Relaxed structures from a DFT study of these cases:
- RuO4 adsorbed on a full inhibitor layer of 3-hexyne (bound by hexyne → C6H9* + ½ H2; 2.7 per nm²) on bare Cu(111)
- the reaction RuO4 → RuO3* + O* at a full inhibitor layer of 3-hexyne (bound by hexyne → C6H9* + ½ H2; 2.7 per nm²) on bare Cu(111)
- RuO4 adsorbed on a full inhibitor layer of 3-hexyne (bound by hexyne → C6H9* + ½ H2; 2.7 per nm²), less one molecule per cell, on bare Cu(111)
- the reaction RuO4 → RuO3* + O* at a full inhibitor layer of 3-hexyne (bound by hexyne → C6H9* + ½ H2; 2.7 per nm²), less one molecule per cell, on bare Cu(111)

They can include metastable forms and reference structures, such as a clean host or a free molecule. Learned potentials proposed many of the starting structures, and made any amorphous part.

A slab (C18Cu108H27O4Ru), relaxed in r2SCAN+rVV10 with the first 54 atoms held:
158
Lattice="13.0813 0 0 -6.5407 11.3288 0 0 0 22.5" pbc="T T F"
Cu 2.907 0 6
Cu 7.267 0 6
Cu 11.628 0 6
Cu 0.727 1.259 6
Cu 5.087 1.259 6
Cu 9.448 1.259 6
Cu -1.454 2.518 6
Cu 2.907 2.518 6
Cu 7.267 2.518 6
Cu 0.727 3.776 6
Cu 5.087 3.776 6
Cu 9.448 3.776 6
Cu -1.454 5.035 6
Cu 2.907 5.035 6
Cu 7.267 5.035 6
Cu -3.634 6.294 6
Cu 0.727 6.294 6
Cu 5.087 6.294 6
Cu -1.454 7.553 6
Cu 2.907 7.553 6
Cu 7.267 7.553 6
Cu -3.634 8.811 6
Cu 0.727 8.811 6
Cu 5.087 8.811 6
Cu -5.814 10.07 6
Cu -1.453 10.07 6
Cu 2.907 10.07 6
Cu 1.454 0 8.056
Cu 5.814 0 8.056
Cu 10.174 0 8.056
Cu -0.727 1.259 8.056
Cu 3.634 1.259 8.056
Cu 7.994 1.259 8.056
Cu 1.454 2.518 8.056
Cu 5.814 2.518 8.056
Cu 10.174 2.518 8.056
Cu -0.727 3.776 8.056
Cu 3.634 3.776 8.056
Cu 7.994 3.776 8.056
Cu -2.907 5.035 8.056
Cu 1.454 5.035 8.056
Cu 5.814 5.035 8.056
Cu -0.727 6.294 8.056
Cu 3.634 6.294 8.056
Cu 7.994 6.294 8.056
Cu -2.907 7.553 8.056
Cu 1.454 7.553 8.056
Cu 5.814 7.553 8.056
Cu -5.087 8.811 8.056
Cu -0.727 8.811 8.056
Cu 3.634 8.811 8.056
Cu -2.907 10.07 8.056
Cu 1.454 10.07 8.056
Cu 5.814 10.07 8.056
Cu 2.158 1.217 10.145
Cu 6.525 1.248 10.116
Cu 10.883 1.227 10.082
Cu 0.01 2.501 10.099
Cu 4.356 2.496 10.088
Cu 8.723 2.508 10.096
Cu 2.164 3.752 10.075
Cu 6.528 3.798 10.087
Cu 10.896 3.766 10.127
Cu -0.01 5.014 10.125
Cu 4.315 5.046 10.13
Cu 8.707 5.003 10.138
Cu -2.18 6.261 10.085
Cu 2.16 6.278 10.077
Cu 6.514 6.299 10.093
Cu 0.006 7.517 10.094
Cu 4.366 7.535 10.121
Cu 8.714 7.538 10.077
Cu -2.169 8.811 10.076
Cu 2.181 8.824 10.095
Cu 6.534 8.784 10.11
Cu 4.36 10.036 10.145
Cu -4.341 10.064 10.083
Cu -0.022 10.081 10.109
Cu -2.166 11.324 10.102
Cu 2.153 11.32 10.135
Cu 6.518 11.314 10.107
Cu -1.437 2.524 12.046
Cu 9.36 1.26 12.111
Cu 2.896 2.502 12.088
Cu 7.215 2.593 12.068
Cu 5.04 3.788 12.093
Cu -3.594 6.279 12.101
Cu -1.455 7.551 12.072
Cu 2.88 7.567 12.076
Cu -3.612 8.767 12.095
Cu 0.713 8.804 12.077
Cu -5.732 10.038 12.064
Cu 0.771 1.173 12.243
Cu 5.059 1.362 12.212
Cu 0.742 3.677 12.168
Cu 9.413 3.812 12.235
Cu 2.808 5.016 12.181
Cu -1.455 5.051 12.214
Cu 7.206 5.093 12.165
Cu 4.961 6.221 12.25
Cu 0.738 6.382 12.198
Cu 7.393 7.538 12.17
Cu 5.14 8.746 12.213
Cu -1.503 9.973 12.2
Cu 2.844 10.04 12.201
Cu 5.146 11.226 12.154
Cu -3.568 11.298 12.195
Cu 0.656 11.324 12.217
O -0.746 1.529 13.566
O 3.7 11.184 13.557
O 9.429 2.479 13.702
C 0.013 4.899 13.73
C 1.354 5.022 13.681
C 6.577 6.346 13.666
C -2.127 11.308 13.7
C 5.744 0.19 13.787
C 5.708 7.39 13.761
C -1.224 4.941 14.335
C 6.97 0.103 14.395
C 5.34 8.545 14.406
H 7.553 1.015 14.517
H -1.723 3.989 14.527
Ru 10.716 1.404 14.633
H 4.285 8.76 14.556
H 2.99 2.134 14.739
H 7.876 4.962 14.695
H 3.164 4.666 14.796
H -1.241 7.048 14.797
H 2.654 7.133 14.815
H -3.98 11 14.761
H 5.549 4.055 14.876
C 7.033 5.621 14.928
H 7.346 9.162 14.875
H 0.339 9.329 14.862
C 3.562 0.063 14.963
C 2.151 5.035 14.978
H 6.143 10.467 14.958
C -1.707 6.12 15.137
H -2.79 6.234 15.057
H 1.939 10.071 15.08
C 6.317 9.405 15.154
C 0.865 10.231 15.187
C 3.452 1.488 15.493
C 2.213 6.449 15.548
C 5.922 4.807 15.579
H 7.401 6.382 15.628
H 4.437 1.896 15.73
H 1.677 4.354 15.694
H -2.522 10.74 15.717
H 1.214 6.819 15.786
H 5.087 5.449 15.867
H -1.461 5.972 16.196
H 6.203 9.253 16.234
O 10.797 1.441 16.3
H 0.654 10.393 16.251
H 2.833 1.519 16.391
H 6.291 4.293 16.468
H 2.819 6.477 16.456

A slab (C18Cu108H27O4Ru), relaxed in r2SCAN+rVV10 with the first 54 atoms held:
158
Lattice="13.0813 0 0 -6.5407 11.3288 0 0 0 22.5" pbc="T T F"
Cu 2.907 0 6
Cu 7.267 0 6
Cu 11.628 0 6
Cu 0.727 1.259 6
Cu 5.087 1.259 6
Cu 9.448 1.259 6
Cu -1.454 2.518 6
Cu 2.907 2.518 6
Cu 7.267 2.518 6
Cu 0.727 3.776 6
Cu 5.087 3.776 6
Cu 9.448 3.776 6
Cu -1.454 5.035 6
Cu 2.907 5.035 6
Cu 7.267 5.035 6
Cu -3.634 6.294 6
Cu 0.727 6.294 6
Cu 5.087 6.294 6
Cu -1.454 7.553 6
Cu 2.907 7.553 6
Cu 7.267 7.553 6
Cu -3.634 8.811 6
Cu 0.727 8.811 6
Cu 5.087 8.811 6
Cu -5.814 10.07 6
Cu -1.453 10.07 6
Cu 2.907 10.07 6
Cu 1.454 0 8.056
Cu 5.814 0 8.056
Cu 10.174 0 8.056
Cu -0.727 1.259 8.056
Cu 3.634 1.259 8.056
Cu 7.994 1.259 8.056
Cu 1.454 2.518 8.056
Cu 5.814 2.518 8.056
Cu 10.174 2.518 8.056
Cu -0.727 3.776 8.056
Cu 3.634 3.776 8.056
Cu 7.994 3.776 8.056
Cu -2.907 5.035 8.056
Cu 1.454 5.035 8.056
Cu 5.814 5.035 8.056
Cu -0.727 6.294 8.056
Cu 3.634 6.294 8.056
Cu 7.994 6.294 8.056
Cu -2.907 7.553 8.056
Cu 1.454 7.553 8.056
Cu 5.814 7.553 8.056
Cu -5.087 8.811 8.056
Cu -0.727 8.811 8.056
Cu 3.634 8.811 8.056
Cu -2.907 10.07 8.056
Cu 1.454 10.07 8.056
Cu 5.814 10.07 8.056
Cu 4.379 0.002 10.102
Cu 2.158 1.221 10.144
Cu 10.89 1.236 10.088
Cu 0.004 2.506 10.116
Cu 4.362 2.491 10.095
Cu 8.712 2.523 10.075
Cu 2.167 3.751 10.072
Cu 6.542 3.781 10.12
Cu 10.898 3.77 10.148
Cu -0.007 5.014 10.128
Cu 4.325 5.035 10.124
Cu 8.711 5.013 10.127
Cu -2.179 6.265 10.082
Cu 2.167 6.274 10.071
Cu 6.519 6.295 10.091
Cu 0.004 7.517 10.088
Cu 4.37 7.529 10.111
Cu 8.712 7.543 10.08
Cu -2.175 8.814 10.074
Cu 2.183 8.815 10.086
Cu 6.533 8.785 10.113
Cu -4.344 10.07 10.081
Cu -0.029 10.079 10.102
Cu 2.142 11.294 10.088
Cu 6.514 11.317 10.111
Cu 6.54 1.262 10.157
Cu 4.365 10.041 10.154
Cu 9.323 1.229 11.997
Cu 2.9 2.512 12.089
Cu -1.423 2.558 12.109
Cu 5.054 3.773 12.097
Cu -3.587 6.29 12.098
Cu -1.454 7.562 12.065
Cu 2.891 7.568 12.062
Cu -3.621 8.778 12.095
Cu 0.72 8.805 12.069
Cu -5.74 10.048 12.063
Cu 0.775 1.202 12.235
Cu 5.06 1.35 12.241
Cu 7.245 2.591 12.195
Cu 0.748 3.7 12.183
Cu 9.45 3.825 12.228
Cu 2.826 5.017 12.168
Cu -1.44 5.077 12.237
Cu 7.221 5.108 12.157
Cu 4.979 6.21 12.23
Cu 0.756 6.396 12.178
Cu 7.389 7.547 12.18
Cu 5.128 8.745 12.214
Cu -1.514 9.978 12.187
Cu 2.857 10.028 12.192
Cu 5.123 11.212 12.194
Cu -3.574 11.309 12.192
Cu 0.636 11.285 12.217
O 10.05 0.04 13.509
O 12.305 1.298 13.515
O 8.863 2.472 13.55
C 0.045 4.983 13.726
C 1.394 5.053 13.666
C 6.572 6.348 13.671
C -2.154 11.282 13.724
C 5.718 0.11 13.824
C 5.698 7.382 13.758
Ru 10.541 1.75 14.31
C 6.953 0.013 14.403
C -1.153 5.178 14.381
C 5.244 8.521 14.385
H 7.539 0.923 14.524
H 4.173 8.633 14.542
H 2.976 3.019 14.719
H -1.722 4.297 14.669
H 7.837 4.912 14.674
H -0.969 7.308 14.675
H 2.584 0.526 14.75
H 3.156 5.504 14.811
H 0.358 9.226 14.827
H 7.183 9.34 14.826
H 5.454 4.129 14.922
C 7.03 5.608 14.924
C 2.189 5.017 14.964
H 1.953 9.991 15.022
H 5.844 10.489 15.017
C -3.035 11.305 14.97
C -1.492 6.45 15.106
H -2.565 6.652 15.069
H -3.351 10.268 15.138
C 6.144 9.447 15.152
C 0.878 10.129 15.154
C 2.4 3.591 15.456
H 1.444 3.081 15.603
C 5.904 4.849 15.614
H 7.453 6.357 15.607
H 1.643 5.597 15.717
O 10.7 2.253 15.896
H 4.562 1.545 16.029
H 5.122 5.529 15.956
C 4.176 0.54 16.215
H -1.203 6.361 16.16
H 6.093 9.219 16.223
H 0.69 10.267 16.226
H 2.952 3.584 16.398
H 6.286 4.299 16.476
H -1.528 11.244 16.533
H 3.46 0.596 17.036

A slab (C18Cu108H27), relaxed in r2SCAN+rVV10 with the first 54 atoms held:
153
Lattice="13.0813 0 0 -6.5407 11.3288 0 0 0 25" pbc="T T F"
Cu 2.907 0 6
Cu 7.267 0 6
Cu 11.628 0 6
Cu 0.727 1.259 6
Cu 5.087 1.259 6
Cu 9.448 1.259 6
Cu -1.454 2.518 6
Cu 2.907 2.518 6
Cu 7.267 2.518 6
Cu 0.727 3.776 6
Cu 5.087 3.776 6
Cu 9.448 3.776 6
Cu -1.454 5.035 6
Cu 2.907 5.035 6
Cu 7.267 5.035 6
Cu -3.634 6.294 6
Cu 0.727 6.294 6
Cu 5.087 6.294 6
Cu -1.454 7.553 6
Cu 2.907 7.553 6
Cu 7.267 7.553 6
Cu -3.634 8.811 6
Cu 0.727 8.811 6
Cu 5.087 8.811 6
Cu -5.814 10.07 6
Cu -1.453 10.07 6
Cu 2.907 10.07 6
Cu 1.454 0 8.056
Cu 5.814 0 8.056
Cu 10.174 0 8.056
Cu -0.727 1.259 8.056
Cu 3.634 1.259 8.056
Cu 7.994 1.259 8.056
Cu 1.454 2.518 8.056
Cu 5.814 2.518 8.056
Cu 10.174 2.518 8.056
Cu -0.727 3.776 8.056
Cu 3.634 3.776 8.056
Cu 7.994 3.776 8.056
Cu -2.907 5.035 8.056
Cu 1.454 5.035 8.056
Cu 5.814 5.035 8.056
Cu -0.727 6.294 8.056
Cu 3.634 6.294 8.056
Cu 7.994 6.294 8.056
Cu -2.907 7.553 8.056
Cu 1.454 7.553 8.056
Cu 5.814 7.553 8.056
Cu -5.087 8.811 8.056
Cu -0.727 8.811 8.056
Cu 3.634 8.811 8.056
Cu -2.907 10.07 8.056
Cu 1.454 10.07 8.056
Cu 5.814 10.07 8.056
Cu 2.183 1.225 10.11
Cu 6.525 1.249 10.131
Cu 10.887 1.235 10.076
Cu 0.001 2.507 10.111
Cu 4.36 2.498 10.097
Cu 8.72 2.504 10.083
Cu -2.171 3.773 10.111
Cu 2.156 3.757 10.082
Cu 6.53 3.795 10.095
Cu -0.004 5.02 10.145
Cu 4.316 5.043 10.129
Cu 8.698 5.023 10.107
Cu -2.173 6.258 10.098
Cu 2.167 6.285 10.08
Cu 6.517 6.294 10.102
Cu 0.006 7.527 10.102
Cu 4.369 7.542 10.13
Cu 8.714 7.539 10.087
Cu -2.171 8.811 10.078
Cu 2.179 8.818 10.073
Cu 6.533 8.781 10.128
Cu 4.371 10.036 10.122
Cu -4.348 10.066 10.096
Cu -0.017 10.087 10.12
Cu -2.168 11.325 10.107
Cu 2.143 11.327 10.121
Cu 6.524 11.304 10.077
Cu 0.732 1.175 12.115
Cu 9.448 1.262 12.13
Cu 11.603 2.44 12.102
Cu 2.89 2.497 12.09
Cu 7.272 2.583 12.086
Cu 5.05 3.784 12.097
Cu 9.426 3.764 12.113
Cu -3.595 6.264 12.11
Cu -1.455 7.541 12.079
Cu 2.877 7.582 12.079
Cu -3.618 8.776 12.102
Cu 0.738 8.817 12.085
Cu -5.772 10.072 12.09
Cu 2.9 10.081 12.117
Cu 5.085 11.308 12.131
Cu 5.072 1.358 12.226
Cu 0.702 3.615 12.218
Cu -1.469 5.002 12.243
Cu 2.793 5.011 12.173
Cu 7.228 5.084 12.19
Cu 4.966 6.222 12.23
Cu 0.741 6.384 12.202
Cu 7.38 7.551 12.181
Cu -1.482 9.976 12.188
Cu -3.573 11.307 12.202
Cu 7.278 0.019 12.256
Cu 5.09 8.818 12.256
C 0.018 4.822 13.724
C 1.357 5.04 13.671
C 6.558 6.379 13.669
C 5.669 7.407 13.731
C -2.113 11.281 13.698
C 5.762 0.152 13.761
C 6.991 0.102 14.387
C -1.19 4.953 14.382
C 5.194 8.522 14.394
H 7.495 1.048 14.577
H -1.76 4.049 14.583
H 4.123 8.586 14.579
H 3.032 3.048 14.692
H 7.821 4.996 14.736
H 2.586 0.241 14.792
H 3.103 5.544 14.82
H -1.016 7.057 14.808
H -3.399 9.118 14.812
H 0.496 9.313 14.792
H 7.11 9.396 14.835
H 5.437 4.228 15.02
C 2.159 5.01 14.965
C 7.015 5.702 14.957
C -2.933 11.228 14.983
H -2.622 6.389 15.117
C -1.552 6.179 15.177
C 6.084 9.419 15.211
C 0.918 10.242 15.183
H 2.006 10.159 15.154
H 5.736 10.454 15.181
C 2.441 3.589 15.441
C -2.965 9.808 15.544
H 1.511 3.036 15.592
H 7.439 6.482 15.604
H 4.051 0.585 15.715
C 5.883 4.98 15.678
H 1.59 5.553 15.731
H -1.959 9.453 15.774
H 5.1 5.681 15.974
H -1.295 6.035 16.235
H 0.613 10.344 16.233
H 6.095 9.095 16.26
H 3.002 3.597 16.378
H -3.565 9.769 16.456
H 6.252 4.477 16.575

A slab (C18Cu108H27O4Ru), relaxed in r2SCAN+rVV10 with the first 54 atoms held:
158
Lattice="13.0813 0 0 -6.5407 11.3288 0 0 0 22.5" pbc="T T F"
Cu 2.907 0 6
Cu 7.267 0 6
Cu 11.628 0 6
Cu 0.727 1.259 6
Cu 5.087 1.259 6
Cu 9.448 1.259 6
Cu -1.454 2.518 6
Cu 2.907 2.518 6
Cu 7.267 2.518 6
Cu 0.727 3.776 6
Cu 5.087 3.776 6
Cu 9.448 3.776 6
Cu -1.454 5.035 6
Cu 2.907 5.035 6
Cu 7.267 5.035 6
Cu -3.634 6.294 6
Cu 0.727 6.294 6
Cu 5.087 6.294 6
Cu -1.454 7.553 6
Cu 2.907 7.553 6
Cu 7.267 7.553 6
Cu -3.634 8.811 6
Cu 0.727 8.811 6
Cu 5.087 8.811 6
Cu -5.814 10.07 6
Cu -1.453 10.07 6
Cu 2.907 10.07 6
Cu 1.454 0 8.056
Cu 5.814 0 8.056
Cu 10.174 0 8.056
Cu -0.727 1.259 8.056
Cu 3.634 1.259 8.056
Cu 7.994 1.259 8.056
Cu 1.454 2.518 8.056
Cu 5.814 2.518 8.056
Cu 10.174 2.518 8.056
Cu -0.727 3.776 8.056
Cu 3.634 3.776 8.056
Cu 7.994 3.776 8.056
Cu -2.907 5.035 8.056
Cu 1.454 5.035 8.056
Cu 5.814 5.035 8.056
Cu -0.727 6.294 8.056
Cu 3.634 6.294 8.056
Cu 7.994 6.294 8.056
Cu -2.907 7.553 8.056
Cu 1.454 7.553 8.056
Cu 5.814 7.553 8.056
Cu -5.087 8.811 8.056
Cu -0.727 8.811 8.056
Cu 3.634 8.811 8.056
Cu -2.907 10.07 8.056
Cu 1.454 10.07 8.056
Cu 5.814 10.07 8.056
Cu 8.701 0.004 10.127
Cu 2.196 1.222 10.097
Cu 6.528 1.244 10.108
Cu 10.894 1.233 10.114
Cu -0.01 2.505 10.133
Cu 4.372 2.498 10.085
Cu 8.728 2.506 10.081
Cu 2.156 3.749 10.078
Cu -2.165 3.754 10.138
Cu 6.532 3.8 10.074
Cu -0.007 5.015 10.125
Cu 4.313 5.044 10.125
Cu 8.709 5.015 10.111
Cu -2.179 6.259 10.086
Cu 2.161 6.273 10.081
Cu 6.51 6.308 10.083
Cu 0.001 7.52 10.092
Cu 4.362 7.539 10.121
Cu 8.709 7.553 10.073
Cu -2.176 8.815 10.077
Cu 2.17 8.799 10.059
Cu 4.37 10.034 10.126
Cu -4.359 10.082 10.122
Cu -0.02 10.078 10.107
Cu -2.174 11.32 10.131
Cu 6.509 11.299 10.099
Cu 6.544 8.801 10.157
Cu 7.235 2.597 12.041
Cu 0.787 1.24 12.063
Cu 2.937 2.53 12.067
Cu 5.059 3.793 12.089
Cu 7.223 5.103 12.139
Cu -3.599 6.303 12.089
Cu -1.454 7.555 12.074
Cu 2.883 7.565 12.087
Cu -3.594 8.775 12.089
Cu 0.725 8.801 12.073
Cu 2.856 10.022 12.084
Cu 9.374 1.211 12.183
Cu 5.095 1.366 12.221
Cu -1.405 2.448 12.24
Cu 0.725 3.666 12.215
Cu 9.381 3.854 12.166
Cu 2.798 5.012 12.18
Cu -1.449 5.061 12.204
Cu 4.953 6.209 12.231
Cu 0.743 6.388 12.189
Cu 7.392 7.552 12.189
Cu -5.774 10.027 12.169
Cu -1.472 9.978 12.211
Cu 5.002 11.234 12.163
Cu 0.721 11.326 12.199
Cu 5.1 8.727 12.256
Cu -3.518 11.324 12.278
O 10.079 2.548 13.292
O 1.172 0.002 13.608
C 6.59 6.31 13.626
C 5.864 0.172 13.736
C -0.002 4.934 13.739
C 1.343 5.032 13.675
C 5.656 7.324 13.743
C -2.013 11.296 13.751
O 4.846 11.219 14.101
C 7.114 0.142 14.33
Ru -0.314 0.986 14.329
C -1.227 5.044 14.352
H 7.617 1.092 14.502
H -1.791 4.126 14.514
H 7.816 4.83 14.619
C 5.346 8.342 14.606
H 2.819 1.911 14.726
H 4.32 8.689 14.697
H 3.176 4.699 14.759
H -1.134 7.159 14.79
H 0.643 9.358 14.763
H 5.446 4.103 14.918
C 7.036 5.556 14.874
H 2.57 7.146 14.888
C 2.152 5.023 14.964
H -2.731 6.432 15.022
H 2.171 10.22 15.039
H -3.646 10.748 15.041
C 3.806 0.017 15.093
C -1.657 6.26 15.125
C 1.084 10.294 15.116
H 7.366 8.844 15.15
O -0.046 2.233 15.419
C 3.452 1.447 15.489
H 7.501 6.29 15.545
H 4.354 2.055 15.597
H 1.705 4.29 15.644
C 5.895 4.844 15.588
C 2.168 6.412 15.594
C 6.354 8.897 15.561
H 6.135 9.933 15.816
H -2.073 10.904 15.847
H 5.117 5.55 15.885
H 1.16 6.73 15.867
H -1.443 6.109 16.19
H 0.831 10.415 16.177
H 2.901 1.464 16.431
H 6.255 4.327 16.479
H 2.789 6.424 16.493
H 6.337 8.316 16.492
